Relaxed structures from a DFT study of MoO2Cl2 adsorbed on hydroxylated rutile SnO2(110), with 4.7 terminal OH and 4.7 bridging OH per nm²

They can include metastable forms and reference structures, such as a clean host or a free molecule. Learned potentials proposed many of the starting structures, and made any amorphous part.

A slab (Cl2H24MoO110Sn48), relaxed in r2SCAN+rVV10 with the first 90 atoms held:
185
Lattice="11.7086 0 0 4.0184 10.9974 0 0 0 36" pbc="T T F"
H 0.828 0.143 5.003
H 3.453 1.976 5.006
H 6.062 3.806 5
H 8.692 5.643 5.003
H 11.317 7.475 5.007
H 13.927 9.304 5.001
O 2.922 1.295 5.444
O 5.537 3.125 5.444
O 8.164 4.962 5.444
O 10.786 6.794 5.445
O 13.402 8.622 5.445
O 4.319 10.459 5.444
H 6.565 1.755 5.693
H 9.187 3.588 5.692
H 11.807 5.422 5.694
H 2.718 7.256 5.695
H 5.341 9.089 5.694
H 7.963 10.921 5.693
O 7.095 1.01 6.107
O 9.716 2.843 6.107
O 12.337 4.676 6.109
O 3.249 6.51 6.108
O 5.871 8.343 6.108
O 8.492 10.176 6.108
O 9.669 0.12 7.24
O 12.29 1.953 7.241
O 3.202 3.786 7.242
O 5.824 5.619 7.24
O 8.445 7.452 7.241
O 11.066 9.284 7.242
Sn 2.659 1.777 7.392
Sn 5.279 3.61 7.392
Sn 7.901 5.443 7.391
Sn 10.522 7.275 7.392
Sn 13.143 9.109 7.392
Sn 4.056 10.942 7.392
Sn 8.5 1.793 7.465
Sn 11.122 3.626 7.466
Sn 2.034 5.459 7.466
Sn 4.655 7.292 7.465
Sn 7.277 9.125 7.465
Sn 9.898 10.958 7.466
O 4.719 1.633 7.638
O 7.339 3.466 7.635
O 9.961 5.299 7.638
O 12.582 7.132 7.638
O 3.494 8.965 7.635
O 6.116 10.798 7.637
O 7.262 0.776 8.745
O 9.883 2.609 8.745
O 12.504 4.442 8.746
O 3.417 6.274 8.745
O 6.038 8.107 8.745
O 8.659 9.94 8.746
O 11.658 0.071 9.449
O 2.571 1.904 9.449
O 5.192 3.738 9.449
O 7.813 5.571 9.449
O 10.434 7.403 9.45
O 13.056 9.236 9.45
Sn 1.314 0.911 10.747
O 5.114 1.058 10.712
Sn 3.936 2.744 10.747
O 7.735 2.891 10.712
Sn 6.556 4.577 10.747
O 10.356 4.724 10.713
Sn 9.178 6.41 10.747
O 12.977 6.557 10.713
Sn 11.799 8.243 10.747
O 3.89 8.39 10.713
Sn 14.42 10.076 10.748
O 6.511 10.223 10.714
Sn 7.173 0.904 10.802
Sn 9.794 2.737 10.802
Sn 12.415 4.57 10.802
Sn 3.328 6.403 10.802
Sn 5.949 8.236 10.802
Sn 8.57 10.069 10.803
O 9.226 0.759 10.857
O 11.847 2.592 10.857
O 2.76 4.425 10.857
O 5.381 6.258 10.858
O 8.002 8.091 10.858
O 10.623 9.924 10.857
O 2.657 1.782 12.054
O 5.278 3.615 12.054
O 7.899 5.448 12.054
O 10.52 7.28 12.055
O 13.141 9.114 12.055
O 4.054 10.947 12.054
O 7.126 0.976 12.849
O 12.366 4.635 12.847
O 3.281 6.472 12.846
O 5.898 8.302 12.844
O 8.526 10.14 12.846
O 9.747 2.805 12.852
O 9.642 0.165 14.044
O 11.041 9.332 14.049
Sn 11.694 0.018 14.102
Sn 2.609 1.852 14.1
O 12.261 1.997 14.059
Sn 5.232 3.683 14.107
O 3.181 3.828 14.054
Sn 7.85 5.515 14.101
Sn 13.71 5.511 14.149
O 5.798 5.66 14.053
Sn 10.472 7.35 14.096
O 8.415 7.495 14.052
Sn 7.239 9.178 14.142
Sn 13.095 9.183 14.101
Sn 5.852 0.017 14.155
O 4.67 1.698 14.19
Sn 8.467 1.843 14.156
O 7.289 3.529 14.195
Sn 11.082 3.678 14.164
O 9.907 5.363 14.176
O 12.532 7.198 14.185
Sn 4.622 7.343 14.157
O 3.444 9.029 14.183
O 6.062 10.864 14.182
O 12.458 4.514 15.441
O 3.37 6.344 15.447
O 5.986 8.193 15.447
O 8.594 10.036 15.436
O 7.205 0.876 15.468
O 9.805 2.689 15.469
O 10.386 7.468 16.142
O 11.604 0.138 16.159
O 2.547 1.952 16.158
O 5.171 3.782 16.176
O 7.772 5.607 16.162
O 13.013 9.322 16.155
O 10.309 4.79 17.2
O 12.939 6.619 17.239
O 5.089 1.127 17.335
O 3.837 8.449 17.261
O 6.468 10.287 17.272
Sn 1.282 0.957 17.432
Sn 3.903 2.791 17.445
Sn 9.155 6.454 17.429
Sn 11.776 8.278 17.418
Sn 7.137 0.936 17.538
Sn 9.758 2.818 17.531
O 7.666 2.918 17.459
Sn 6.528 4.633 17.46
Sn 12.363 4.646 17.496
Sn 3.285 6.466 17.506
Sn 5.896 8.311 17.509
Sn 8.52 10.124 17.474
Sn 14.391 10.12 17.451
O 11.838 2.63 17.618
O 2.725 4.46 17.631
O 5.364 6.312 17.63
O 7.976 8.125 17.638
O 10.589 9.935 17.564
O 9.204 0.806 17.701
O 2.686 1.745 18.801
O 5.209 3.721 18.785
O 7.935 5.43 18.801
O 10.56 7.239 18.778
O 13.163 9.07 18.79
O 4.094 10.908 18.794
H 3.204 1.011 19.227
H 11.099 6.49 19.189
H 13.688 8.329 19.214
H 4.624 10.164 19.215
H 8.46 4.713 19.256
O 9.703 3.445 19.439
O 12.082 5.132 19.433
O 3.025 6.948 19.45
O 8.339 10.603 19.431
O 5.635 8.789 19.453
O 6.79 0.806 19.587
H 5.614 3.372 19.613
H 5.976 0.257 19.689
H 11.454 4.487 19.804
H 2.513 6.266 19.907
H 5.106 8.111 19.897
H 7.959 9.896 19.968
H 9.546 2.724 20.074
O 6.757 3.103 20.867
O 8.958 1.4 21.074
Mo 7.332 1.62 21.494
Cl 10.041 10.816 22.148
Cl 7.559 2.218 23.682

A slab (Cl2H24MoO110Sn48), relaxed in r2SCAN+rVV10 with the first 90 atoms held:
185
Lattice="11.7086 0 0 4.0184 10.9974 0 0 0 36" pbc="T T F"
H 0.828 0.143 5.003
H 3.453 1.976 5.006
H 6.062 3.806 5
H 8.692 5.643 5.003
H 11.317 7.475 5.007
H 13.927 9.304 5.001
O 2.922 1.295 5.444
O 5.537 3.125 5.444
O 8.164 4.962 5.444
O 10.786 6.794 5.445
O 13.402 8.622 5.445
O 4.319 10.459 5.444
H 6.565 1.755 5.693
H 9.187 3.588 5.692
H 11.807 5.422 5.694
H 2.718 7.256 5.695
H 5.341 9.089 5.694
H 7.963 10.921 5.693
O 7.095 1.01 6.107
O 9.716 2.843 6.107
O 12.337 4.676 6.109
O 3.249 6.51 6.108
O 5.871 8.343 6.108
O 8.492 10.176 6.108
O 9.669 0.12 7.24
O 12.29 1.953 7.241
O 3.202 3.786 7.242
O 5.824 5.619 7.24
O 8.445 7.452 7.241
O 11.066 9.284 7.242
Sn 2.659 1.777 7.392
Sn 5.279 3.61 7.392
Sn 7.901 5.443 7.391
Sn 10.522 7.275 7.392
Sn 13.143 9.109 7.392
Sn 4.056 10.942 7.392
Sn 8.5 1.793 7.465
Sn 11.122 3.626 7.466
Sn 2.034 5.459 7.466
Sn 4.655 7.292 7.465
Sn 7.277 9.125 7.465
Sn 9.898 10.958 7.466
O 4.719 1.633 7.638
O 7.339 3.466 7.635
O 9.961 5.299 7.638
O 12.582 7.132 7.638
O 3.494 8.965 7.635
O 6.116 10.798 7.637
O 7.262 0.776 8.745
O 9.883 2.609 8.745
O 12.504 4.442 8.746
O 3.417 6.274 8.745
O 6.038 8.107 8.745
O 8.659 9.94 8.746
O 11.658 0.071 9.449
O 2.571 1.904 9.449
O 5.192 3.738 9.449
O 7.813 5.571 9.449
O 10.434 7.403 9.45
O 13.056 9.236 9.45
Sn 1.314 0.911 10.747
O 5.114 1.058 10.712
Sn 3.936 2.744 10.747
O 7.735 2.891 10.712
Sn 6.556 4.577 10.747
O 10.356 4.724 10.713
Sn 9.178 6.41 10.747
O 12.977 6.557 10.713
Sn 11.799 8.243 10.747
O 3.89 8.39 10.713
Sn 14.42 10.076 10.748
O 6.511 10.223 10.714
Sn 7.173 0.904 10.802
Sn 9.794 2.737 10.802
Sn 12.415 4.57 10.802
Sn 3.328 6.403 10.802
Sn 5.949 8.236 10.802
Sn 8.57 10.069 10.803
O 9.226 0.759 10.857
O 11.847 2.592 10.857
O 2.76 4.425 10.857
O 5.381 6.258 10.858
O 8.002 8.091 10.858
O 10.623 9.924 10.857
O 2.657 1.782 12.054
O 5.278 3.615 12.054
O 7.899 5.448 12.054
O 10.52 7.28 12.055
O 13.141 9.114 12.055
O 4.054 10.947 12.054
O 7.124 0.973 12.845
O 9.75 2.805 12.848
O 12.37 4.632 12.848
O 3.284 6.467 12.847
O 5.904 8.302 12.848
O 8.522 10.137 12.847
O 11.039 9.33 14.047
Sn 5.845 0.01 14.15
Sn 11.697 0.015 14.1
O 9.643 0.164 14.05
Sn 2.608 1.848 14.1
Sn 8.468 1.843 14.144
O 12.262 1.995 14.059
Sn 5.234 3.682 14.102
O 3.181 3.825 14.067
Sn 7.853 5.515 14.099
O 5.8 5.661 14.058
Sn 10.475 7.348 14.101
O 8.419 7.494 14.057
Sn 13.094 9.18 14.102
O 4.669 1.697 14.19
O 7.291 3.528 14.183
Sn 11.084 3.676 14.162
O 9.909 5.362 14.181
Sn 13.71 5.51 14.156
O 12.533 7.195 14.177
Sn 4.624 7.345 14.157
O 3.444 9.029 14.181
Sn 7.244 9.177 14.155
O 6.065 10.861 14.182
O 7.199 0.875 15.447
O 12.444 4.519 15.446
O 3.369 6.353 15.447
O 9.803 2.691 15.461
O 5.984 8.202 15.453
O 8.597 10.04 15.454
O 11.625 0.123 16.157
O 2.54 1.936 16.161
O 5.184 3.775 16.167
O 7.781 5.603 16.159
O 10.399 7.462 16.151
O 13.013 9.3 16.153
O 10.299 4.766 17.261
O 12.933 6.612 17.256
O 3.857 8.443 17.265
O 6.492 10.294 17.329
Sn 1.282 0.948 17.447
O 5.08 1.121 17.364
Sn 3.897 2.796 17.421
O 7.66 2.918 17.413
Sn 9.158 6.448 17.427
Sn 14.4 10.105 17.432
Sn 7.137 0.931 17.495
Sn 9.749 2.794 17.525
Sn 6.531 4.632 17.452
Sn 12.364 4.635 17.505
Sn 3.285 6.466 17.508
Sn 5.91 8.306 17.516
Sn 11.779 8.274 17.451
Sn 8.54 10.124 17.514
O 11.82 2.618 17.618
O 2.724 4.469 17.585
O 5.372 6.307 17.633
O 7.983 8.116 17.618
O 10.612 9.948 17.574
O 9.205 0.786 17.656
O 2.612 1.865 18.777
O 5.207 3.694 18.751
O 7.931 5.413 18.804
O 10.55 7.214 18.774
O 13.198 9.066 18.777
O 4.087 10.902 18.799
H 11.079 6.486 19.216
H 13.714 8.332 19.224
H 4.617 10.164 19.225
H 8.452 4.692 19.25
O 12.123 5.111 19.448
H 3.059 1.442 19.538
O 9.588 3.299 19.476
O 3.037 6.932 19.453
O 5.682 8.804 19.46
O 8.44 10.396 19.517
O 6.929 1.025 19.562
H 5.159 3.4 19.698
H 6.602 1.909 19.789
H 11.586 4.437 19.891
H 2.503 6.261 19.903
H 7.777 9.807 19.912
H 9.318 2.567 20.042
H 5.213 8.118 19.954
O 10.944 9.493 20.539
Mo 10.102 10.825 21.133
Cl 4.689 2.077 21.166
O 7.094 0.458 22.314
Cl 8.468 9.871 22.438

A slab (Cl2H24MoO110Sn48), relaxed in r2SCAN+rVV10 with the first 90 atoms held:
185
Lattice="11.7086 0 0 4.0184 10.9974 0 0 0 36" pbc="T T F"
H 0.828 0.143 5.003
H 3.453 1.976 5.006
H 6.062 3.806 5
H 8.692 5.643 5.003
H 11.317 7.475 5.007
H 13.927 9.304 5.001
O 2.922 1.295 5.444
O 5.537 3.125 5.444
O 8.164 4.962 5.444
O 10.786 6.794 5.445
O 13.402 8.622 5.445
O 4.319 10.459 5.444
H 6.565 1.755 5.693
H 9.187 3.588 5.692
H 11.807 5.422 5.694
H 2.718 7.256 5.695
H 5.341 9.089 5.694
H 7.963 10.921 5.693
O 7.095 1.01 6.107
O 9.716 2.843 6.107
O 12.337 4.676 6.109
O 3.249 6.51 6.108
O 5.871 8.343 6.108
O 8.492 10.176 6.108
O 9.669 0.12 7.24
O 12.29 1.953 7.241
O 3.202 3.786 7.242
O 5.824 5.619 7.24
O 8.445 7.452 7.241
O 11.066 9.284 7.242
Sn 2.659 1.777 7.392
Sn 5.279 3.61 7.392
Sn 7.901 5.443 7.391
Sn 10.522 7.275 7.392
Sn 13.143 9.109 7.392
Sn 4.056 10.942 7.392
Sn 8.5 1.793 7.465
Sn 11.122 3.626 7.466
Sn 2.034 5.459 7.466
Sn 4.655 7.292 7.465
Sn 7.277 9.125 7.465
Sn 9.898 10.958 7.466
O 4.719 1.633 7.638
O 7.339 3.466 7.635
O 9.961 5.299 7.638
O 12.582 7.132 7.638
O 3.494 8.965 7.635
O 6.116 10.798 7.637
O 7.262 0.776 8.745
O 9.883 2.609 8.745
O 12.504 4.442 8.746
O 3.417 6.274 8.745
O 6.038 8.107 8.745
O 8.659 9.94 8.746
O 11.658 0.071 9.449
O 2.571 1.904 9.449
O 5.192 3.738 9.449
O 7.813 5.571 9.449
O 10.434 7.403 9.45
O 13.056 9.236 9.45
Sn 1.314 0.911 10.747
O 5.114 1.058 10.712
Sn 3.936 2.744 10.747
O 7.735 2.891 10.712
Sn 6.556 4.577 10.747
O 10.356 4.724 10.713
Sn 9.178 6.41 10.747
O 12.977 6.557 10.713
Sn 11.799 8.243 10.747
O 3.89 8.39 10.713
Sn 14.42 10.076 10.748
O 6.511 10.223 10.714
Sn 7.173 0.904 10.802
Sn 9.794 2.737 10.802
Sn 12.415 4.57 10.802
Sn 3.328 6.403 10.802
Sn 5.949 8.236 10.802
Sn 8.57 10.069 10.803
O 9.226 0.759 10.857
O 11.847 2.592 10.857
O 2.76 4.425 10.857
O 5.381 6.258 10.858
O 8.002 8.091 10.858
O 10.623 9.924 10.857
O 2.657 1.782 12.054
O 5.278 3.615 12.054
O 7.899 5.448 12.054
O 10.52 7.28 12.055
O 13.141 9.114 12.055
O 4.054 10.947 12.054
O 7.124 0.971 12.847
O 9.748 2.806 12.848
O 12.364 4.637 12.847
O 3.278 6.473 12.845
O 5.9 8.309 12.845
O 8.524 10.14 12.85
O 5.796 5.666 14.047
O 8.417 7.498 14.043
Sn 11.697 0.019 14.106
O 9.646 0.163 14.056
Sn 2.608 1.851 14.103
O 12.264 1.996 14.054
Sn 5.229 3.685 14.097
O 3.173 3.83 14.051
Sn 7.851 5.518 14.101
Sn 13.704 5.511 14.147
Sn 4.622 7.346 14.147
Sn 10.47 7.35 14.102
Sn 7.245 9.178 14.147
Sn 13.092 9.183 14.099
O 11.036 9.329 14.056
Sn 5.842 0.014 14.164
O 4.664 1.698 14.179
Sn 8.467 1.846 14.152
O 7.288 3.533 14.185
Sn 11.088 3.679 14.161
O 9.909 5.364 14.183
O 12.528 7.198 14.185
O 3.444 9.03 14.188
O 6.064 10.862 14.194
O 7.211 0.853 15.445
O 9.834 2.68 15.45
O 3.353 6.367 15.44
O 5.98 8.203 15.448
O 12.452 4.53 15.455
O 8.584 10.022 15.463
O 5.141 3.802 16.146
O 11.633 0.124 16.172
O 2.527 1.954 16.166
O 7.769 5.652 16.154
O 10.384 7.467 16.159
O 13.022 9.285 16.156
O 5.06 1.123 17.221
O 7.692 2.954 17.248
O 10.303 4.783 17.259
O 12.943 6.624 17.294
O 3.86 8.46 17.309
Sn 3.909 2.791 17.435
Sn 6.531 4.615 17.422
Sn 11.765 8.289 17.436
Sn 14.382 10.125 17.435
O 6.445 10.258 17.41
Sn 1.285 0.964 17.459
Sn 7.117 0.981 17.503
Sn 9.749 2.803 17.51
Sn 12.362 4.646 17.519
Sn 3.283 6.464 17.486
Sn 9.148 6.454 17.451
Sn 5.914 8.277 17.5
Sn 8.531 10.146 17.526
O 9.187 0.797 17.628
O 11.83 2.643 17.637
O 5.351 6.277 17.571
O 10.609 9.962 17.622
O 2.736 4.466 17.659
O 7.974 8.135 17.668
O 11.679 0.03 18.779
O 2.691 1.753 18.807
O 5.312 3.577 18.782
O 7.916 5.412 18.789
O 10.557 7.243 18.792
O 13.163 9.091 18.799
H 5.848 2.833 19.201
H 8.438 4.677 19.225
H 11.084 6.499 19.219
H 13.679 8.37 19.244
H 3.213 1.033 19.258
O 6.838 1.463 19.44
O 3.139 6.995 19.447
O 9.497 3.288 19.453
O 12.085 5.12 19.459
O 5.521 8.3 19.529
O 8.423 10.71 19.453
H 4.65 7.83 19.621
H 4.286 10.622 19.626
H 6.235 0.809 19.831
H 8.994 2.606 19.92
H 11.543 4.445 19.894
H 2.843 6.283 20.029
H 8.32 9.941 20.041
O 7.912 8.298 20.75
Mo 6.372 8.246 21.467
O 5.863 6.653 21.629
Cl 4.832 10.096 21.603
Cl 6.914 8.751 23.626

A slab (Cl2H24MoO110Sn48), relaxed in r2SCAN+rVV10 with the first 90 atoms held:
185
Lattice="11.7086 0 0 4.0184 10.9974 0 0 0 36" pbc="T T F"
H 0.828 0.143 5.003
H 3.453 1.976 5.006
H 6.062 3.806 5
H 8.692 5.643 5.003
H 11.317 7.475 5.007
H 13.927 9.304 5.001
O 2.922 1.295 5.444
O 5.537 3.125 5.444
O 8.164 4.962 5.444
O 10.786 6.794 5.445
O 13.402 8.622 5.445
O 4.319 10.459 5.444
H 6.565 1.755 5.693
H 9.187 3.588 5.692
H 11.807 5.422 5.694
H 2.718 7.256 5.695
H 5.341 9.089 5.694
H 7.963 10.921 5.693
O 7.095 1.01 6.107
O 9.716 2.843 6.107
O 12.337 4.676 6.109
O 3.249 6.51 6.108
O 5.871 8.343 6.108
O 8.492 10.176 6.108
O 9.669 0.12 7.24
O 12.29 1.953 7.241
O 3.202 3.786 7.242
O 5.824 5.619 7.24
O 8.445 7.452 7.241
O 11.066 9.284 7.242
Sn 2.659 1.777 7.392
Sn 5.279 3.61 7.392
Sn 7.901 5.443 7.391
Sn 10.522 7.275 7.392
Sn 13.143 9.109 7.392
Sn 4.056 10.942 7.392
Sn 8.5 1.793 7.465
Sn 11.122 3.626 7.466
Sn 2.034 5.459 7.466
Sn 4.655 7.292 7.465
Sn 7.277 9.125 7.465
Sn 9.898 10.958 7.466
O 4.719 1.633 7.638
O 7.339 3.466 7.635
O 9.961 5.299 7.638
O 12.582 7.132 7.638
O 3.494 8.965 7.635
O 6.116 10.798 7.637
O 7.262 0.776 8.745
O 9.883 2.609 8.745
O 12.504 4.442 8.746
O 3.417 6.274 8.745
O 6.038 8.107 8.745
O 8.659 9.94 8.746
O 11.658 0.071 9.449
O 2.571 1.904 9.449
O 5.192 3.738 9.449
O 7.813 5.571 9.449
O 10.434 7.403 9.45
O 13.056 9.236 9.45
Sn 1.314 0.911 10.747
O 5.114 1.058 10.712
Sn 3.936 2.744 10.747
O 7.735 2.891 10.712
Sn 6.556 4.577 10.747
O 10.356 4.724 10.713
Sn 9.178 6.41 10.747
O 12.977 6.557 10.713
Sn 11.799 8.243 10.747
O 3.89 8.39 10.713
Sn 14.42 10.076 10.748
O 6.511 10.223 10.714
Sn 7.173 0.904 10.802
Sn 9.794 2.737 10.802
Sn 12.415 4.57 10.802
Sn 3.328 6.403 10.802
Sn 5.949 8.236 10.802
Sn 8.57 10.069 10.803
O 9.226 0.759 10.857
O 11.847 2.592 10.857
O 2.76 4.425 10.857
O 5.381 6.258 10.858
O 8.002 8.091 10.858
O 10.623 9.924 10.857
O 2.657 1.782 12.054
O 5.278 3.615 12.054
O 7.899 5.448 12.054
O 10.52 7.28 12.055
O 13.141 9.114 12.055
O 4.054 10.947 12.054
O 7.121 0.975 12.847
O 9.744 2.81 12.846
O 12.365 4.643 12.847
O 3.279 6.475 12.847
O 5.9 8.307 12.849
O 8.52 10.14 12.849
O 9.642 0.166 14.043
O 12.263 1.998 14.041
O 3.175 3.83 14.044
O 5.799 5.665 14.047
O 8.417 7.495 14.048
O 11.038 9.329 14.045
Sn 11.695 0.02 14.1
Sn 8.465 1.845 14.149
Sn 2.607 1.852 14.101
Sn 5.228 3.687 14.101
Sn 7.85 5.518 14.103
Sn 10.47 7.351 14.101
Sn 13.091 9.185 14.099
Sn 5.843 0.013 14.157
O 4.666 1.7 14.189
O 7.288 3.532 14.191
Sn 11.088 3.679 14.151
O 9.908 5.364 14.192
Sn 13.708 5.511 14.152
O 12.53 7.197 14.19
Sn 4.621 7.347 14.156
O 3.442 9.031 14.186
Sn 7.242 9.177 14.156
O 6.064 10.863 14.191
O 7.213 0.853 15.448
O 9.832 2.683 15.446
O 3.367 6.343 15.447
O 12.451 4.517 15.451
O 5.986 8.186 15.456
O 8.605 10.013 15.455
O 11.611 0.148 16.155
O 2.515 1.977 16.158
O 5.141 3.817 16.156
O 7.765 5.644 16.168
O 10.383 7.476 16.158
O 13.004 9.311 16.152
O 5.063 1.123 17.239
O 3.829 8.447 17.236
O 7.685 2.958 17.262
O 10.304 4.786 17.273
O 12.928 6.618 17.264
O 6.466 10.286 17.289
Sn 1.28 0.959 17.445
Sn 3.903 2.791 17.432
Sn 6.523 4.627 17.442
Sn 9.147 6.464 17.442
Sn 11.769 8.293 17.433
Sn 14.387 10.125 17.43
Sn 7.12 0.979 17.503
Sn 9.746 2.804 17.497
Sn 12.366 4.642 17.509
Sn 3.278 6.473 17.5
Sn 5.891 8.313 17.515
Sn 8.525 10.142 17.514
O 10.603 9.965 17.646
O 9.196 0.8 17.652
O 11.821 2.635 17.662
O 2.735 4.466 17.661
O 5.357 6.299 17.664
O 7.969 8.133 17.664
O 2.689 1.745 18.797
O 5.31 3.57 18.793
O 7.95 5.399 18.825
O 10.558 7.241 18.796
O 13.171 9.078 18.79
O 4.077 10.905 18.79
H 3.216 1.006 19.223
H 5.845 2.818 19.199
H 8.491 4.625 19.188
H 11.088 6.495 19.209
H 13.701 8.334 19.204
H 4.603 10.143 19.198
O 9.47 3.273 19.446
O 8.338 10.684 19.45
O 6.844 1.457 19.45
O 12.114 5.127 19.458
O 3.027 6.967 19.451
O 5.52 8.767 19.451
H 4.908 8.105 19.81
H 6.264 0.792 19.853
H 8.934 2.593 19.879
H 11.589 4.448 19.904
H 2.511 6.287 19.905
H 8.06 9.938 20.002
O 8.147 8.049 20.703
Cl 5.792 5.841 21.28
Mo 7.769 6.801 21.764
Cl 9.496 5.364 21.892
O 7.607 7.512 23.269
